Relaxed crystal structures

Bi4GeS7 (P-3m1), relaxed in r2SCAN+D4:
{"group": "P-3m1", "cell": {"a": 3.993, "c": 22.019}, "sites": [["Bi", "2d", "1/3", "2/3", 0.1546], ["Bi", "2d", "1/3", "2/3", 0.4148], ["Ge", "1a", 0, 0, 0], ["S", "1b", 0, 0, 0.5], ["S", "2c", 0, 0, 0.2199], ["S", "2d", "1/3", "2/3", 0.6506], ["S", "2d", "1/3", "2/3", 0.9313]]}

YBiS3 (Pnma), relaxed in r2SCAN+D4:
{"group": "Pnma", "cell": {"a": 10.875, "b": 3.984, "c": 10.691}, "sites": [["Y", "4c", 0.4921, 0.25, 0.173], ["Bi", "4c", 0.676, 0.75, 0.4679], ["S", "4c", 0.6135, 0.75, 0.0599], ["S", "4c", 0.7261, 0.25, 0.3022], ["S", "4c", 0.455, 0.75, 0.3617]]}

Y3BiS6 (P21/m), relaxed in r2SCAN+D4:
{"group": "P2_1/m", "cell": {"a": 12.302, "b": 3.978, "c": 11.875, "beta": 112.13}, "sites": [["Bi", "2e", 0.1396, 0.25, 0.1317], ["Y", "2e", 0.4523, 0.25, 0.122], ["Y", "2e", 0.0257, 0.75, 0.3637], ["Y", "2e", 0.6945, 0.75, 0.3725], ["S", "2e", 0.9764, 0.75, 0.1231], ["S", "2e", 0.2935, 0.75, 0.1134], ["S", "2e", 0.6055, 0.75, 0.126], ["S", "2e", 0.8739, 0.25, 0.382], ["S", "2e", 0.1787, 0.25, 0.3795], ["S", "2e", 0.5555, 0.25, 0.3651]]}

Y3BiSe2S4 (P21/m), relaxed in r2SCAN+D4:
{"group": "P2_1/m", "cell": {"a": 12.601, "b": 4.031, "c": 12.102, "beta": 112.9}, "sites": [["Bi", "2e", 0.1386, 0.25, 0.1414], ["Y", "2e", 0.459, 0.25, 0.1233], ["Y", "2e", 0.029, 0.75, 0.371], ["Y", "2e", 0.7009, 0.75, 0.3671], ["Se", "2e", 0.966, 0.75, 0.122], ["Se", "2e", 0.2965, 0.75, 0.1214], ["S", "2e", 0.6049, 0.75, 0.1232], ["S", "2e", 0.8771, 0.25, 0.3805], ["S", "2e", 0.1761, 0.25, 0.3864], ["S", "2e", 0.5682, 0.25, 0.3624]]}

Y3BiS6 (Pm), relaxed in r2SCAN+D4:
{"group": "Pm", "cell": {"a": 12.33, "b": 3.961, "c": 11.723, "beta": 110.83}, "sites": [["Bi", "1a", 0.45, 0, 0.12], ["Bi", "1b", 0.6919, 0.5, 0.381], ["Y", "1a", 0.1348, 0, 0.1272], ["Y", "1b", 0.0301, 0.5, 0.3647], ["Y", "1b", 0.8659, 0.5, 0.878], ["Y", "1b", 0.549, 0.5, 0.8646], ["Y", "1a", 0.9769, 0, 0.64], ["Y", "1a", 0.3031, 0, 0.6187], ["S", "1b", 0.9786, 0.5, 0.1235], ["S", "1b", 0.284, 0.5, 0.1277], ["S", "1b", 0.6058, 0.5, 0.1214], ["S", "1a", 0.8861, 0, 0.3892], ["S", "1a", 0.1826, 0, 0.3735], ["S", "1a", 0.5476, 0, 0.3783], ["S", "1a", 0.0203, 0, 0.881], ["S", "1a", 0.7114, 0, 0.8763], ["S", "1a", 0.3999, 0, 0.8676], ["S", "1b", 0.1311, 0.5, 0.622], ["S", "1b", 0.8246, 0.5, 0.6321], ["S", "1b", 0.4439, 0.5, 0.6238]]}

Y6Bi2Se5S7 (Pm), relaxed in r2SCAN+D4:
{"group": "Pm", "cell": {"a": 12.494, "b": 4.019, "c": 11.849, "beta": 110.3}, "sites": [["Bi", "1a", 0.451, 0, 0.118], ["Bi", "1b", 0.6864, 0.5, 0.3733], ["Y", "1a", 0.1227, 0, 0.1179], ["Y", "1b", 0.034, 0.5, 0.3609], ["Y", "1b", 0.859, 0.5, 0.8789], ["Y", "1b", 0.5437, 0.5, 0.8576], ["Y", "1a", 0.9799, 0, 0.6389], ["Y", "1a", 0.2999, 0, 0.606], ["S", "1b", 0.9737, 0.5, 0.1199], ["Se", "1b", 0.2784, 0.5, 0.1182], ["S", "1b", 0.6009, 0.5, 0.1131], ["Se", "1a", 0.8808, 0, 0.3791], ["S", "1a", 0.1805, 0, 0.3648], ["Se", "1a", 0.5369, 0, 0.3822], ["S", "1a", 0.0084, 0, 0.876], ["S", "1a", 0.7046, 0, 0.873], ["Se", "1a", 0.3844, 0, 0.8596], ["S", "1b", 0.1284, 0.5, 0.6131], ["Se", "1b", 0.8165, 0.5, 0.627], ["S", "1b", 0.439, 0.5, 0.6185]]}
